Relaxed structures from a DFT study of interstitial La at the 30° Shockley partial in Si (Fd-3m)

They can include metastable forms and reference structures, such as a clean host or a free molecule. Learned potentials proposed many of the starting structures, and made any amorphous part.

The defect in the perfect supercell (LaSi576, charge +1), relaxed in r2SCAN:
577
Lattice="20.0042 -18.8602 0 20.0042 18.8602 0 0 0 15.3993" pbc="T T T"
Si 20 -16.5 0
Si 22.222 -15.715 0.001
Si 15.552 -13.361 0
Si 22.21 -13.356 0.001
Si 17.773 -12.575 0
Si 24.435 -12.573 0.001
Si 11.111 -10.218 0
Si 17.77 -10.218 0.001
Si 24.389 -10.213 0.002
Si 13.332 -9.434 0
Si 19.989 -9.428 0.001
Si 26.573 -9.359 0.001
Si 13.335 -7.078 0
Si 19.994 -7.071 0
Si 8.891 -6.29 0
Si 15.556 -6.292 0
Si 22.214 -6.278 0
Si 28.89 -6.272 -0.001
Si 8.892 -3.933 0
Si 15.56 -3.936 0
Si 22.221 -3.921 -0.001
Si 35.574 -3.909 -0.001
Si 4.441 -3.156 0
Si 11.117 -3.155 0
Si 17.78 -3.145 0
Si 24.442 -3.13 -0.001
Si 4.432 -0.802 0
Si 11.123 -0.8 0
Si 17.785 -0.789 0
Si 24.446 -0.774 -0.001
Si 31.115 -0.78 -0.001
Si 37.788 -0.778 -0.001
Si 0.001 0.003 0
Si 6.654 -0.03 0.001
Si 13.346 -0.013 0
Si 20.005 0.001 -0.001
Si 26.669 0.009 -0.001
Si 33.339 0.002 -0.001
Si 6.628 2.323 0.001
Si 13.353 2.342 0
Si 20.009 2.358 -0.001
Si 26.671 2.365 -0.001
Si 33.337 2.359 -0.001
Si 8.904 2.929 0
Si 15.574 3.134 0
Si 22.23 3.148 -0.001
Si 28.894 3.146 -0.001
Si 35.56 3.143 0
Si 8.997 5.214 0.003
Si 15.579 5.491 -0.001
Si 22.234 5.504 -0.001
Si 28.894 5.503 -0.001
Si 11.358 6.119 -0.001
Si 17.797 6.283 -0.001
Si 24.454 6.29 -0.001
Si 31.116 6.286 0
La 8.936 7.825 0.002
Si 17.798 8.641 -0.001
Si 24.454 8.646 -0.001
Si 20.016 9.431 -0.001
Si 26.675 9.431 -0.001
Si 13.543 9.492 -0.001
Si 20.007 11.787 -0.001
Si 26.673 11.787 0
Si 15.584 12.599 -0.001
Si 22.228 12.571 -0.001
Si 22.223 14.926 0
Si 17.791 15.727 -0.001
Si 18.888 -15.717 1.926
Si 18.881 -13.361 1.926
Si 14.443 -12.576 1.925
Si 21.1 -12.573 1.928
Si 14.441 -10.22 1.925
Si 21.09 -10.216 1.93
Si 10.001 -9.432 1.924
Si 16.661 -9.433 1.925
Si 23.303 -9.416 1.937
Si 10.001 -7.075 1.925
Si 16.665 -7.076 1.925
Si 23.32 -7.06 1.927
Si 30.002 -6.997 1.948
Si 12.224 -6.294 1.924
Si 18.885 -6.286 1.925
Si 25.535 -6.259 1.934
Si 32.244 -6.266 1.934
Si 5.556 -3.933 1.926
Si 12.228 -3.938 1.926
Si 18.89 -3.929 1.925
Si 25.552 -3.906 1.928
Si 32.231 -3.911 1.926
Si 7.78 -3.152 1.926
Si 14.45 -3.152 1.925
Si 21.11 -3.139 1.925
Si 27.777 -3.129 1.925
Si 34.457 -3.134 1.925
Si 1.106 -0.788 1.926
Si 7.78 -0.796 1.929
Si 14.455 -0.797 1.926
Si 21.115 -0.782 1.924
Si 27.78 -0.774 1.924
Si 34.452 -0.779 1.925
Si 3.329 -0.008 1.927
Si 10.016 -0.042 1.941
Si 16.675 -0.005 1.925
Si 23.336 0.008 1.924
Si 30.004 0.005 1.924
Si 36.675 0.003 1.925
Si 3.319 2.349 1.928
Si 16.681 2.351 1.926
Si 23.34 2.364 1.924
Si 30.005 2.361 1.924
Si 36.671 2.359 1.925
Si 5.542 3.123 1.936
Si 12.256 3.097 1.948
Si 18.9 3.143 1.925
Si 25.561 3.149 1.924
Si 32.227 3.144 1.924
Si 18.906 5.499 1.925
Si 25.563 5.505 1.924
Si 32.225 5.501 1.924
Si 14.501 6.273 1.947
Si 21.125 6.29 1.924
Si 27.785 6.288 1.924
Si 21.125 8.646 1.924
Si 27.784 8.645 1.924
Si 16.714 9.433 1.939
Si 23.345 9.432 1.924
Si 16.679 11.791 1.927
Si 23.34 11.788 1.924
Si 18.9 12.576 1.925
Si 25.562 12.571 1.925
Si 18.894 14.933 1.925
Si 21.116 15.715 1.926
Si 25.486 -13.381 1.951
Si 10.036 2.307 1.964
Si 12.308 5.441 1.99
Si 14.506 8.63 1.962
Si 30.034 -9.316 2.055
Si 7.677 6.221 2.062
Si 27.652 -10.131 2.181
Si 15.551 -13.361 3.85
Si 11.11 -10.217 3.848
Si 13.331 -9.434 3.848
Si 13.334 -7.078 3.849
Si 8.891 -6.292 3.85
Si 15.555 -6.291 3.849
Si 17.779 -3.145 3.849
Si 17.785 -0.788 3.85
Si 24.446 -0.772 3.85
Si 20.005 0.002 3.849
Si 26.669 0.009 3.849
Si 33.339 0.004 3.85
Si 20.01 2.359 3.85
Si 26.672 2.365 3.848
Si 33.337 2.36 3.85
Si 22.229 3.15 3.848
Si 28.894 3.147 3.848
Si 35.559 3.143 3.85
Si 22.233 5.505 3.849
Si 28.895 5.503 3.848
Si 24.454 6.291 3.848
Si 31.115 6.287 3.848
Si 24.455 8.647 3.848
Si 26.675 9.43 3.849
Si 26.673 11.786 3.85
Si 19.995 -16.504 3.852
Si 22.216 -15.718 3.855
Si 22.191 -13.36 3.863
Si 17.771 -12.575 3.851
Si 24.407 -12.575 3.877
Si 17.766 -10.219 3.851
Si 24.377 -10.217 3.876
Si 19.984 -9.428 3.855
Si 19.993 -7.071 3.851
Si 26.648 -7.003 3.873
Si 22.212 -6.278 3.854
Si 28.883 -6.248 3.874
Si 8.892 -3.936 3.852
Si 15.559 -3.935 3.85
Si 22.22 -3.921 3.85
Si 28.883 -3.896 3.86
Si 35.565 -3.925 3.85
Si 11.119 -3.165 3.856
Si 4.447 -3.146 3.851
Si 24.439 -3.127 3.853
Si 31.114 -3.133 3.852
Si 4.443 -0.789 3.852
Si 11.128 -0.814 3.864
Si 31.115 -0.777 3.85
Si 37.783 -0.785 3.85
Si 6.668 -0.01 3.853
Si 13.351 -0.028 3.861
Si 6.666 2.347 3.858
Si 13.362 2.322 3.869
Si 8.896 3.111 3.864
Si 15.577 3.131 3.856
Si 8.904 5.467 3.898
Si 15.601 5.489 3.868
Si 11.125 6.278 3.851
Si 17.813 6.284 3.86
Si 11.147 8.643 3.895
Si 17.812 8.642 3.862
Si 13.367 9.437 3.862
Si 20.026 9.434 3.854
Si 13.345 11.794 3.856
Si 20.011 11.79 3.851
Si 15.567 12.578 3.852
Si 22.232 12.575 3.85
Si 22.228 14.932 3.85
Si 17.783 15.719 3.85
Si 20.001 18.859 3.851
Si 26.558 -9.348 4.024
Si 18.884 -15.719 5.777
Si 18.871 -13.363 5.78
Si 25.552 -13.365 5.78
Si 14.439 -12.576 5.773
Si 21.087 -12.574 5.785
Si 14.436 -10.22 5.773
Si 21.078 -10.217 5.787
Si 27.795 -10.225 5.813
Si 10.002 -9.432 5.774
Si 16.654 -9.433 5.773
Si 23.29 -9.42 5.798
Si 30.012 -9.421 5.791
Si 10.002 -7.077 5.775
Si 16.663 -7.078 5.773
Si 23.321 -7.061 5.78
Si 30.008 -7.062 5.779
Si 12.226 -6.298 5.776
Si 18.882 -6.285 5.774
Si 32.231 -6.28 5.777
Si 25.534 -6.246 5.796
Si 5.558 -3.931 5.775
Si 12.231 -3.945 5.779
Si 18.889 -3.929 5.773
Si 25.548 -3.895 5.785
Si 32.228 -3.923 5.775
Si 14.452 -3.158 5.779
Si 7.781 -3.149 5.776
Si 21.108 -3.137 5.773
Si 27.773 -3.119 5.783
Si 34.452 -3.141 5.774
Si 1.109 -0.786 5.775
Si 7.783 -0.793 5.777
Si 14.459 -0.804 5.783
Si 21.115 -0.781 5.773
Si 27.778 -0.766 5.778
Si 34.449 -0.784 5.774
Si 3.332 -0.002 5.776
Si 10.009 -0.019 5.78
Si 16.677 -0.007 5.777
Si 23.334 0.014 5.771
Si 30.004 0.008 5.775
Si 36.672 0 5.775
Si 10.015 2.337 5.784
Si 16.684 2.349 5.779
Si 3.328 2.355 5.777
Si 23.34 2.368 5.772
Si 30.004 2.363 5.774
Si 36.667 2.356 5.775
Si 5.552 3.138 5.779
Si 12.236 3.131 5.775
Si 18.903 3.142 5.777
Si 32.226 3.145 5.774
Si 25.562 3.152 5.772
Si 12.238 5.491 5.775
Si 18.915 5.499 5.782
Si 25.565 5.507 5.772
Si 32.223 5.501 5.774
Si 7.773 6.277 5.793
Si 14.462 6.282 5.774
Si 21.132 6.29 5.778
Si 27.786 6.289 5.773
Si 14.471 8.64 5.782
Si 21.132 8.646 5.777
Si 27.785 8.645 5.773
Si 16.69 9.432 5.778
Si 23.35 9.433 5.775
Si 16.677 11.789 5.776
Si 23.342 11.789 5.775
Si 18.899 12.576 5.775
Si 25.564 12.573 5.775
Si 18.894 14.933 5.775
Si 21.117 15.717 5.775
Si 19.997 -16.504 7.7
Si 22.219 -15.718 7.7
Si 15.543 -13.362 7.7
Si 22.212 -13.361 7.7
Si 17.759 -12.575 7.7
Si 24.436 -12.576 7.7
Si 11.11 -10.218 7.7
Si 17.753 -10.219 7.7
Si 24.433 -10.218 7.7
Si 13.331 -9.437 7.7
Si 19.966 -9.425 7.701
Si 26.657 -9.42 7.7
Si 13.335 -7.083 7.7
Si 19.988 -7.069 7.7
Si 26.667 -7.057 7.699
Si 8.892 -6.29 7.7
Si 15.556 -6.297 7.7
Si 22.207 -6.274 7.7
Si 28.891 -6.274 7.699
Si 8.893 -3.934 7.7
Si 15.563 -3.943 7.7
Si 22.216 -3.917 7.699
Si 28.891 -3.915 7.698
Si 35.564 -3.927 7.699
Si 11.118 -3.157 7.7
Si 4.447 -3.144 7.7
Si 17.781 -3.148 7.7
Si 24.43 -3.11 7.699
Si 31.115 -3.136 7.698
Si 4.445 -0.787 7.7
Si 11.123 -0.802 7.7
Si 17.788 -0.792 7.7
Si 24.441 -0.759 7.699
Si 31.114 -0.78 7.699
Si 37.783 -0.786 7.699
Si -0.002 -0.001 7.7
Si 6.669 -0.005 7.7
Si 13.343 -0.01 7.7
Si 20.008 0.001 7.699
Si 26.665 0.02 7.699
Si 33.337 0.002 7.699
Si 13.348 2.348 7.7
Si 6.67 2.352 7.7
Si 20.015 2.357 7.699
Si 26.67 2.373 7.699
Si 33.335 2.358 7.699
Si 8.896 3.131 7.7
Si 15.569 3.138 7.699
Si 22.233 3.149 7.699
Si 28.894 3.149 7.699
Si 35.556 3.142 7.699
Si 8.901 5.489 7.7
Si 15.572 5.495 7.699
Si 22.243 5.504 7.699
Si 28.894 5.504 7.699
Si 11.123 6.28 7.7
Si 17.794 6.286 7.699
Si 24.461 6.291 7.699
Si 31.115 6.287 7.699
Si 11.128 8.639 7.699
Si 17.801 8.643 7.698
Si 24.46 8.647 7.699
Si 13.35 9.431 7.699
Si 20.019 9.433 7.698
Si 26.679 9.431 7.699
Si 13.342 11.789 7.699
Si 20.01 11.789 7.699
Si 26.675 11.787 7.699
Si 15.564 12.576 7.699
Si 22.232 12.575 7.699
Si 22.229 14.932 7.699
Si 17.782 15.718 7.699
Si 18.884 -15.719 9.623
Si 18.872 -13.362 9.62
Si 25.552 -13.365 9.62
Si 14.439 -12.576 9.626
Si 21.089 -12.573 9.616
Si 14.437 -10.22 9.627
Si 21.078 -10.216 9.614
Si 27.796 -10.224 9.587
Si 10.002 -9.432 9.625
Si 16.655 -9.433 9.628
Si 23.291 -9.42 9.603
Si 10.002 -7.077 9.624
Si 16.663 -7.077 9.626
Si 23.321 -7.061 9.62
Si 30.008 -7.062 9.619
Si 12.226 -6.298 9.624
Si 18.882 -6.285 9.626
Si 32.232 -6.28 9.62
Si 25.535 -6.246 9.602
Si 5.558 -3.931 9.624
Si 12.231 -3.945 9.621
Si 18.889 -3.929 9.626
Si 25.547 -3.895 9.613
Si 32.228 -3.923 9.622
Si 14.452 -3.158 9.621
Si 7.781 -3.149 9.624
Si 21.108 -3.137 9.625
Si 27.773 -3.118 9.613
Si 34.452 -3.14 9.623
Si 1.109 -0.786 9.624
Si 7.783 -0.792 9.623
Si 14.459 -0.804 9.617
Si 21.115 -0.78 9.625
Si 27.778 -0.765 9.618
Si 34.449 -0.784 9.623
Si 3.332 -0.002 9.624
Si 10.009 -0.018 9.621
Si 16.677 -0.007 9.622
Si 23.334 0.014 9.626
Si 30.004 0.008 9.622
Si 36.672 0 9.623
Si 10.016 2.337 9.617
Si 16.684 2.35 9.619
Si 3.328 2.356 9.624
Si 23.34 2.368 9.626
Si 30.004 2.364 9.623
Si 36.667 2.356 9.623
Si 5.552 3.138 9.622
Si 12.236 3.132 9.624
Si 18.904 3.142 9.621
Si 32.226 3.145 9.624
Si 25.561 3.152 9.625
Si 12.239 5.493 9.624
Si 18.916 5.499 9.615
Si 25.565 5.507 9.626
Si 32.223 5.501 9.625
Si 7.773 6.278 9.608
Si 14.463 6.282 9.623
Si 21.133 6.29 9.619
Si 27.786 6.289 9.625
Si 14.472 8.64 9.615
Si 21.132 8.646 9.62
Si 27.785 8.645 9.625
Si 10.009 9.44 9.607
Si 16.691 9.432 9.619
Si 23.35 9.433 9.622
Si 16.678 11.789 9.621
Si 23.343 11.789 9.623
Si 18.899 12.576 9.623
Si 25.564 12.573 9.624
Si 18.895 14.933 9.623
Si 21.117 15.717 9.624
Si 26.558 -9.35 11.376
Si 19.996 -16.504 11.548
Si 22.217 -15.718 11.546
Si 15.551 -13.361 11.549
Si 22.192 -13.36 11.538
Si 17.772 -12.575 11.549
Si 24.409 -12.576 11.525
Si 17.767 -10.219 11.549
Si 24.377 -10.218 11.526
Si 19.985 -9.428 11.547
Si 19.993 -7.071 11.549
Si 26.649 -7.005 11.524
Si 8.891 -6.292 11.549
Si 22.212 -6.278 11.546
Si 28.883 -6.247 11.523
Si 8.892 -3.936 11.548
Si 15.559 -3.935 11.55
Si 22.22 -3.921 11.548
Si 28.883 -3.895 11.536
Si 35.565 -3.925 11.547
Si 11.119 -3.165 11.545
Si 4.447 -3.146 11.548
Si 24.439 -3.126 11.544
Si 31.114 -3.133 11.544
Si 4.444 -0.789 11.548
Si 11.128 -0.813 11.536
Si 17.785 -0.789 11.549
Si 24.446 -0.772 11.547
Si 31.115 -0.777 11.547
Si 37.783 -0.785 11.548
Si -0.003 -0.001 11.548
Si 6.668 -0.009 11.547
Si 13.351 -0.028 11.539
Si 20.005 0.002 11.549
Si 26.669 0.01 11.548
Si 33.339 0.004 11.548
Si 6.666 2.347 11.543
Si 13.363 2.323 11.53
Si 20.01 2.359 11.548
Si 26.672 2.365 11.549
Si 33.337 2.36 11.549
Si 8.895 3.112 11.537
Si 15.578 3.132 11.542
Si 22.229 3.15 11.55
Si 28.894 3.147 11.549
Si 35.559 3.143 11.549
Si 8.905 5.469 11.503
Si 15.603 5.49 11.529
Si 22.233 5.505 11.549
Si 11.126 6.279 11.547
Si 17.814 6.285 11.537
Si 24.454 6.291 11.549
Si 11.149 8.644 11.502
Si 17.813 8.642 11.534
Si 24.455 8.647 11.549
Si 13.368 9.438 11.535
Si 20.027 9.434 11.543
Si 26.675 9.43 11.549
Si 13.345 11.794 11.541
Si 20.011 11.79 11.547
Si 26.673 11.786 11.549
Si 15.568 12.579 11.546
Si 22.232 12.576 11.548
Si 22.228 14.932 11.548
Si 17.784 15.719 11.547
Si 11.11 -10.218 11.551
Si 13.33 -9.434 11.552
Si 13.334 -7.079 11.55
Si 15.555 -6.291 11.551
Si 17.78 -3.145 11.55
Si 28.894 5.503 11.55
Si 31.115 6.286 11.55
Si 27.659 -10.123 13.221
Si 30.036 -9.314 13.342
Si 7.681 6.223 13.341
Si 30.002 -6.995 13.448
Si 10.037 2.308 13.437
Si 12.311 5.443 13.408
Si 14.507 8.631 13.435
Si 18.889 -15.717 13.474
Si 18.881 -13.361 13.474
Si 25.489 -13.381 13.45
Si 14.443 -12.576 13.475
Si 21.1 -12.573 13.473
Si 14.441 -10.22 13.475
Si 21.09 -10.216 13.472
Si 10.001 -9.432 13.475
Si 16.662 -9.433 13.475
Si 23.304 -9.416 13.466
Si 10.001 -7.075 13.475
Si 16.665 -7.076 13.475
Si 23.32 -7.06 13.472
Si 12.224 -6.294 13.475
Si 18.885 -6.286 13.475
Si 25.535 -6.258 13.463
Si 32.244 -6.265 13.463
Si 5.556 -3.933 13.473
Si 12.228 -3.939 13.474
Si 18.89 -3.929 13.474
Si 25.552 -3.905 13.469
Si 32.232 -3.911 13.47
Si 7.78 -3.152 13.474
Si 14.45 -3.152 13.475
Si 21.11 -3.138 13.474
Si 27.777 -3.129 13.471
Si 34.457 -3.134 13.472
Si 1.107 -0.788 13.473
Si 7.78 -0.795 13.471
Si 14.455 -0.797 13.473
Si 21.115 -0.782 13.474
Si 27.78 -0.774 13.473
Si 34.452 -0.779 13.473
Si 3.329 -0.008 13.473
Si 10.016 -0.041 13.46
Si 16.675 -0.005 13.474
Si 23.336 0.008 13.473
Si 30.005 0.005 13.473
Si 36.675 0.003 13.473
Si 3.319 2.349 13.473
Si 16.681 2.352 13.472
Si 23.339 2.364 13.473
Si 30.005 2.361 13.474
Si 36.671 2.359 13.474
Si 5.543 3.123 13.465
Si 12.257 3.098 13.452
Si 18.901 3.143 13.473
Si 25.561 3.149 13.474
Si 32.227 3.144 13.474
Si 18.906 5.499 13.472
Si 25.563 5.505 13.474
Si 32.225 5.501 13.474
Si 14.503 6.274 13.451
Si 21.125 6.29 13.474
Si 27.785 6.288 13.474
Si 21.125 8.646 13.473
Si 27.784 8.645 13.474
Si 16.715 9.433 13.458
Si 23.345 9.432 13.474
Si 16.679 11.792 13.47
Si 23.34 11.788 13.474
Si 18.901 12.577 13.472
Si 25.562 12.571 13.474
Si 18.895 14.934 13.472
Si 21.117 15.716 13.473
Si 26.649 -7.016 15.397
Si 28.887 -3.914 15.397
Si 31.115 -3.138 15.398
Si 11.422 8.639 15.394
Si 13.356 11.839 15.397
